Relaxed structures from a DFT study of the Si adatom on Ni-terminated δ-Ni2Si(100)

They can include metastable forms and reference structures, such as a clean host or a free molecule. Learned potentials proposed many of the starting structures, and made any amorphous part.

A slab (Ni60Si33), relaxed in r2SCAN with the first 40 atoms held:
93
Lattice="7.3951 -7.0088 0 7.3951 7.0088 0 0 0 24" pbc="T T F"
Ni 6.471 -3.084 6.5
Ni 10.168 -3.084 6.5
Ni 6.471 3.924 6.5
Ni 10.168 3.924 6.5
Si 2.773 -0.802 6.693
Si 6.471 -0.802 6.693
Si 10.168 -0.802 6.693
Si 13.866 -0.802 6.693
Si 4.622 -4.306 7.089
Si 8.32 -4.306 7.089
Si 4.622 2.703 7.089
Si 8.32 2.703 7.089
Ni 0.924 0.42 7.282
Ni 4.622 0.42 7.282
Ni 8.32 0.42 7.282
Ni 12.017 0.42 7.282
Ni 4.622 -2.061 7.915
Ni 8.32 -2.061 7.915
Ni 12.017 -2.061 7.915
Ni 8.319 4.948 7.915
Ni 6.471 -4.948 8.333
Ni 2.773 2.061 8.333
Ni 6.471 2.061 8.333
Ni 10.168 2.061 8.333
Ni 2.773 -0.42 8.966
Ni 6.471 -0.42 8.966
Ni 10.168 -0.42 8.966
Ni 13.866 -0.42 8.966
Si 6.471 -2.703 9.159
Si 10.168 -2.703 9.159
Si 6.471 4.306 9.159
Si 10.168 4.306 9.159
Si 0.924 0.802 9.555
Si 4.622 0.801 9.555
Si 8.32 0.802 9.555
Si 12.017 0.802 9.555
Ni 4.622 -3.925 9.748
Ni 8.32 -3.925 9.748
Ni 4.622 3.084 9.748
Ni 8.32 3.084 9.748
Ni 4.612 -1.431 10.351
Ni 8.309 -1.444 10.357
Ni 12.028 -1.444 10.357
Ni 8.33 5.578 10.351
Ni 6.474 -5.567 10.82
Ni 2.773 1.437 10.804
Ni 6.468 1.442 10.82
Ni 10.168 1.469 10.812
Ni 6.444 -3.096 11.375
Ni 10.169 -3.076 11.411
Ni 6.498 3.913 11.375
Ni 10.168 3.927 11.404
Si 2.773 -0.818 11.649
Si 6.446 -0.815 11.633
Si 10.168 -0.779 11.552
Si 13.891 -0.815 11.633
Si 8.312 -4.29 12.04
Si 4.63 2.718 12.04
Si 4.636 -4.273 12.097
Si 8.306 2.735 12.097
Ni 0.924 0.44 12.218
Ni 4.623 0.44 12.218
Ni 8.307 0.444 12.177
Ni 12.03 0.444 12.177
Ni 8.17 -2.077 12.785
Ni 12.167 -2.077 12.785
Ni 4.619 -2.032 12.793
Ni 8.322 4.976 12.794
Ni 2.773 1.989 13.262
Ni 10.168 2.082 13.324
Ni 6.566 -4.918 13.375
Ni 6.376 2.091 13.375
Si 10.168 -2.633 13.721
Ni 10.168 -0.312 13.747
Ni 2.773 -0.409 13.859
Ni 6.511 -0.392 13.866
Ni 13.826 -0.392 13.866
Ni 4.657 -3.869 14.468
Si 2.773 -2.618 14.549
Si 0.926 0.828 14.521
Si 4.621 0.828 14.521
Si 8.32 0.85 14.479
Si 12.017 0.85 14.479
Ni 8.285 3.14 14.468
Si 6.553 -2.612 14.556
Si 6.389 4.396 14.556
Ni 8.486 -3.872 14.687
Ni 4.455 3.137 14.688
Ni 4.652 -1.39 15.12
Ni 8.524 -1.424 15.131
Ni 11.813 -1.424 15.131
Ni 8.29 5.619 15.12
Si 10.168 -2.794 16.066

A slab (Ni60Si33), relaxed in r2SCAN with the first 40 atoms held:
93
Lattice="7.3951 -7.0088 0 7.3951 7.0088 0 0 0 24" pbc="T T F"
Ni 6.471 -3.084 6.5
Ni 10.168 -3.084 6.5
Ni 6.471 3.924 6.5
Ni 10.168 3.924 6.5
Si 2.773 -0.802 6.693
Si 6.471 -0.802 6.693
Si 10.168 -0.802 6.693
Si 13.866 -0.802 6.693
Si 4.622 -4.306 7.089
Si 8.32 -4.306 7.089
Si 4.622 2.703 7.089
Si 8.32 2.703 7.089
Ni 0.924 0.42 7.282
Ni 4.622 0.42 7.282
Ni 8.32 0.42 7.282
Ni 12.017 0.42 7.282
Ni 4.622 -2.061 7.915
Ni 8.32 -2.061 7.915
Ni 12.017 -2.061 7.915
Ni 8.319 4.948 7.915
Ni 6.471 -4.948 8.333
Ni 2.773 2.061 8.333
Ni 6.471 2.061 8.333
Ni 10.168 2.061 8.333
Ni 2.773 -0.42 8.966
Ni 6.471 -0.42 8.966
Ni 10.168 -0.42 8.966
Ni 13.866 -0.42 8.966
Si 6.471 -2.703 9.159
Si 10.168 -2.703 9.159
Si 6.471 4.306 9.159
Si 10.168 4.306 9.159
Si 0.924 0.802 9.555
Si 4.622 0.801 9.555
Si 8.32 0.802 9.555
Si 12.017 0.802 9.555
Ni 4.622 -3.925 9.748
Ni 8.32 -3.925 9.748
Ni 4.622 3.084 9.748
Ni 8.32 3.084 9.748
Ni 8.324 -1.44 10.341
Ni 12.013 -1.441 10.34
Ni 4.629 -1.446 10.352
Ni 8.313 5.563 10.352
Ni 6.467 -5.54 10.801
Ni 2.773 1.469 10.803
Ni 6.474 1.468 10.801
Ni 10.168 1.471 10.804
Ni 6.477 -3.072 11.402
Ni 10.168 -3.079 11.4
Ni 6.465 3.937 11.402
Ni 10.168 3.941 11.419
Si 2.773 -0.792 11.563
Si 6.482 -0.799 11.591
Si 10.168 -0.806 11.599
Si 13.855 -0.799 11.591
Si 4.63 -4.254 12.076
Si 8.323 -4.257 12.074
Si 4.618 2.752 12.074
Si 8.312 2.755 12.076
Ni 0.921 0.453 12.156
Ni 4.625 0.453 12.156
Ni 8.324 0.459 12.163
Ni 12.012 0.459 12.164
Ni 4.646 -2.016 12.797
Ni 8.334 -2.02 12.78
Ni 12.003 -2.02 12.78
Ni 8.296 4.993 12.797
Ni 6.474 -4.969 13.307
Ni 2.773 2.014 13.313
Ni 6.467 2.04 13.307
Ni 10.168 2.054 13.31
Ni 2.773 -0.392 13.773
Ni 6.476 -0.379 13.794
Ni 10.168 -0.367 13.801
Ni 13.86 -0.379 13.793
Si 10.168 4.333 14.229
Ni 4.652 -3.872 14.49
Ni 8.335 -3.873 14.456
Si 6.497 -2.583 14.483
Si 10.168 -2.573 14.505
Si 0.912 0.844 14.451
Si 4.634 0.844 14.452
Si 8.321 0.85 14.458
Si 12.015 0.85 14.458
Ni 4.606 3.136 14.456
Ni 8.289 3.136 14.49
Si 6.445 4.425 14.483
Ni 4.633 -1.338 15.139
Ni 8.326 -1.345 15.107
Ni 12.011 -1.345 15.107
Ni 8.307 5.671 15.14
Si 2.773 -1.246 16.251

A slab (Ni60Si33), relaxed in r2SCAN with the first 40 atoms held:
93
Lattice="7.3951 -7.0088 0 7.3951 7.0088 0 0 0 24" pbc="T T F"
Ni 6.471 -3.084 6.5
Ni 10.168 -3.084 6.5
Ni 6.471 3.924 6.5
Ni 10.168 3.924 6.5
Si 2.773 -0.802 6.693
Si 6.471 -0.802 6.693
Si 10.168 -0.802 6.693
Si 13.866 -0.802 6.693
Si 4.622 -4.306 7.089
Si 8.32 -4.306 7.089
Si 4.622 2.703 7.089
Si 8.32 2.703 7.089
Ni 0.924 0.42 7.282
Ni 4.622 0.42 7.282
Ni 8.32 0.42 7.282
Ni 12.017 0.42 7.282
Ni 4.622 -2.061 7.915
Ni 8.32 -2.061 7.915
Ni 12.017 -2.061 7.915
Ni 8.319 4.948 7.915
Ni 6.471 -4.948 8.333
Ni 2.773 2.061 8.333
Ni 6.471 2.061 8.333
Ni 10.168 2.061 8.333
Ni 2.773 -0.42 8.966
Ni 6.471 -0.42 8.966
Ni 10.168 -0.42 8.966
Ni 13.866 -0.42 8.966
Si 6.471 -2.703 9.159
Si 10.168 -2.703 9.159
Si 6.471 4.306 9.159
Si 10.168 4.306 9.159
Si 0.924 0.802 9.555
Si 4.622 0.801 9.555
Si 8.32 0.802 9.555
Si 12.017 0.802 9.555
Ni 4.622 -3.925 9.748
Ni 8.32 -3.925 9.748
Ni 4.622 3.084 9.748
Ni 8.32 3.084 9.748
Ni 4.611 -1.432 10.353
Ni 8.322 -1.441 10.353
Ni 12.014 -1.441 10.353
Ni 8.33 5.577 10.353
Ni 6.472 -5.55 10.807
Ni 2.773 1.439 10.784
Ni 10.168 1.448 10.804
Ni 6.47 1.459 10.807
Ni 6.458 -3.072 11.4
Ni 10.168 -3.079 11.383
Ni 6.484 3.937 11.4
Ni 10.168 3.927 11.398
Si 6.466 -0.807 11.608
Si 10.168 -0.82 11.633
Si 13.871 -0.807 11.608
Si 2.773 -0.808 11.664
Si 4.622 -4.267 12.079
Si 8.306 -4.254 12.061
Si 8.319 2.742 12.08
Si 4.636 2.755 12.061
Ni 8.318 0.442 12.175
Ni 12.019 0.442 12.175
Ni 0.92 0.455 12.2
Ni 4.626 0.455 12.2
Ni 8.316 -2.052 12.805
Ni 12.022 -2.052 12.805
Ni 4.604 -2.022 12.788
Ni 8.338 4.987 12.789
Ni 2.773 2.048 13.168
Ni 6.492 -4.954 13.322
Ni 10.168 2.03 13.304
Ni 6.449 2.055 13.322
Ni 6.482 -0.389 13.817
Ni 10.168 -0.355 13.835
Ni 13.855 -0.388 13.817
Ni 2.773 -0.328 13.884
Si 8.268 -6.179 14.515
Ni 4.614 -3.869 14.455
Ni 8.362 -3.88 14.531
Si 2.774 -2.577 14.502
Si 6.484 -2.611 14.503
Si 4.674 0.83 14.515
Si 8.306 0.852 14.469
Si 12.031 0.852 14.469
Ni 4.58 3.129 14.531
Ni 8.328 3.14 14.455
Si 6.458 4.398 14.503
Si 10.168 -2.514 14.557
Ni 4.642 -1.382 15.115
Ni 8.307 -1.341 15.134
Ni 12.03 -1.341 15.134
Ni 8.3 5.627 15.115
Si 2.773 2.099 15.586

A slab (Ni60Si33), relaxed in r2SCAN with the first 40 atoms held:
93
Lattice="7.3951 -7.0088 0 7.3951 7.0088 0 0 0 24" pbc="T T F"
Ni 6.471 -3.084 6.5
Ni 10.168 -3.084 6.5
Ni 6.471 3.924 6.5
Ni 10.168 3.924 6.5
Si 2.773 -0.802 6.693
Si 6.471 -0.802 6.693
Si 10.168 -0.802 6.693
Si 13.866 -0.802 6.693
Si 4.622 -4.306 7.089
Si 8.32 -4.306 7.089
Si 4.622 2.703 7.089
Si 8.32 2.703 7.089
Ni 0.924 0.42 7.282
Ni 4.622 0.42 7.282
Ni 8.32 0.42 7.282
Ni 12.017 0.42 7.282
Ni 4.622 -2.061 7.915
Ni 8.32 -2.061 7.915
Ni 12.017 -2.061 7.915
Ni 8.319 4.948 7.915
Ni 6.471 -4.948 8.333
Ni 2.773 2.061 8.333
Ni 6.471 2.061 8.333
Ni 10.168 2.061 8.333
Ni 2.773 -0.42 8.966
Ni 6.471 -0.42 8.966
Ni 10.168 -0.42 8.966
Ni 13.866 -0.42 8.966
Si 6.471 -2.703 9.159
Si 10.168 -2.703 9.159
Si 6.471 4.306 9.159
Si 10.168 4.306 9.159
Si 0.924 0.802 9.555
Si 4.622 0.801 9.555
Si 8.32 0.802 9.555
Si 12.017 0.802 9.555
Ni 4.622 -3.925 9.748
Ni 8.32 -3.925 9.748
Ni 4.622 3.084 9.748
Ni 8.32 3.084 9.748
Ni 4.612 -1.444 10.357
Ni 8.33 -1.444 10.357
Ni 12.028 -1.431 10.351
Ni 8.309 5.578 10.351
Ni 6.471 -5.572 10.804
Ni 2.77 1.441 10.82
Ni 10.172 1.441 10.82
Ni 6.471 1.469 10.812
Ni 6.471 -3.077 11.411
Ni 10.196 -3.097 11.375
Ni 6.471 3.926 11.403
Ni 10.142 3.911 11.375
Si 2.749 -0.816 11.633
Si 6.471 -0.78 11.552
Si 10.193 -0.816 11.633
Si 13.866 -0.819 11.649
Si 4.615 -4.292 12.04
Si 8.328 -4.291 12.04
Si 4.609 2.734 12.097
Si 8.334 2.734 12.097
Ni 0.925 0.439 12.218
Ni 4.61 0.443 12.178
Ni 8.332 0.443 12.178
Ni 12.017 0.438 12.219
Ni 4.473 -2.079 12.785
Ni 8.47 -2.079 12.785
Ni 12.02 -2.034 12.793
Ni 8.318 4.975 12.793
Ni 6.471 -5.022 13.262
Ni 6.471 2.082 13.324
Ni 2.68 2.088 13.374
Ni 10.263 2.087 13.374
Si 6.471 -2.634 13.721
Ni 6.472 -0.313 13.747
Ni 2.815 -0.394 13.867
Ni 10.129 -0.394 13.867
Ni 13.866 -0.41 13.859
Si 0.924 0.826 14.521
Si 4.625 0.847 14.479
Si 8.319 0.847 14.479
Si 12.019 0.826 14.522
Ni 4.587 3.138 14.468
Ni 8.356 3.138 14.467
Si 6.472 4.388 14.548
Si 2.856 -2.613 14.556
Si 10.087 -2.614 14.556
Ni 4.788 -3.875 14.686
Ni 8.155 -3.875 14.685
Ni 4.83 -1.427 15.131
Ni 8.114 -1.427 15.131
Ni 11.989 -1.393 15.121
Ni 8.35 5.616 15.12
Si 6.472 -2.804 16.065

A slab (Ni60Si33), relaxed in r2SCAN with the first 40 atoms held:
93
Lattice="7.3951 -7.0088 0 7.3951 7.0088 0 0 0 24" pbc="T T F"
Ni 6.471 -3.084 6.5
Ni 10.168 -3.084 6.5
Ni 6.471 3.924 6.5
Ni 10.168 3.924 6.5
Si 2.773 -0.802 6.693
Si 6.471 -0.802 6.693
Si 10.168 -0.802 6.693
Si 13.866 -0.802 6.693
Si 4.622 -4.306 7.089
Si 8.32 -4.306 7.089
Si 4.622 2.703 7.089
Si 8.32 2.703 7.089
Ni 0.924 0.42 7.282
Ni 4.622 0.42 7.282
Ni 8.32 0.42 7.282
Ni 12.017 0.42 7.282
Ni 4.622 -2.061 7.915
Ni 8.32 -2.061 7.915
Ni 12.017 -2.061 7.915
Ni 8.319 4.948 7.915
Ni 6.471 -4.948 8.333
Ni 2.773 2.061 8.333
Ni 6.471 2.061 8.333
Ni 10.168 2.061 8.333
Ni 2.773 -0.42 8.966
Ni 6.471 -0.42 8.966
Ni 10.168 -0.42 8.966
Ni 13.866 -0.42 8.966
Si 6.471 -2.703 9.159
Si 10.168 -2.703 9.159
Si 6.471 4.306 9.159
Si 10.168 4.306 9.159
Si 0.924 0.802 9.555
Si 4.622 0.801 9.555
Si 8.32 0.802 9.555
Si 12.017 0.802 9.555
Ni 4.622 -3.925 9.748
Ni 8.32 -3.925 9.748
Ni 4.622 3.084 9.748
Ni 8.32 3.084 9.748
Ni 4.632 -1.444 10.357
Ni 8.33 -1.431 10.351
Ni 12.007 -1.431 10.351
Ni 8.309 5.565 10.357
Ni 6.468 -5.567 10.82
Ni 6.474 1.441 10.82
Ni 10.168 1.437 10.803
Ni 2.773 1.469 10.812
Ni 6.498 -3.096 11.375
Ni 10.168 -3.082 11.404
Ni 6.444 3.912 11.375
Ni 10.168 3.933 11.411
Si 2.773 -0.779 11.552
Si 6.496 -0.815 11.633
Si 10.168 -0.818 11.649
Si 13.841 -0.815 11.633
Si 4.63 -4.291 12.04
Si 8.312 2.719 12.04
Si 8.306 -4.274 12.097
Si 4.636 2.735 12.097
Ni 0.912 0.444 12.177
Ni 4.635 0.444 12.178
Ni 8.319 0.439 12.218
Ni 12.018 0.439 12.218
Ni 4.772 -2.077 12.785
Ni 8.322 -2.033 12.793
Ni 12.015 -2.033 12.793
Ni 8.17 4.932 12.785
Ni 10.169 1.988 13.262
Ni 2.773 2.083 13.324
Ni 6.376 -4.919 13.375
Ni 6.565 2.09 13.375
Ni 2.773 -0.312 13.747
Si 10.168 4.376 13.721
Ni 6.43 -0.392 13.866
Ni 10.168 -0.409 13.859
Ni 13.907 -0.392 13.866
Ni 8.284 -3.869 14.468
Si 10.168 -2.619 14.549
Si 0.925 0.849 14.479
Si 4.621 0.849 14.479
Si 8.321 0.828 14.521
Si 12.016 0.828 14.521
Ni 4.657 3.14 14.468
Si 6.39 -2.612 14.555
Si 6.553 4.396 14.556
Ni 4.456 -3.873 14.686
Ni 8.486 3.136 14.687
Ni 4.417 -1.425 15.131
Ni 8.29 -1.391 15.12
Ni 12.047 -1.391 15.12
Ni 8.525 5.584 15.132
Si 10.169 4.211 16.065
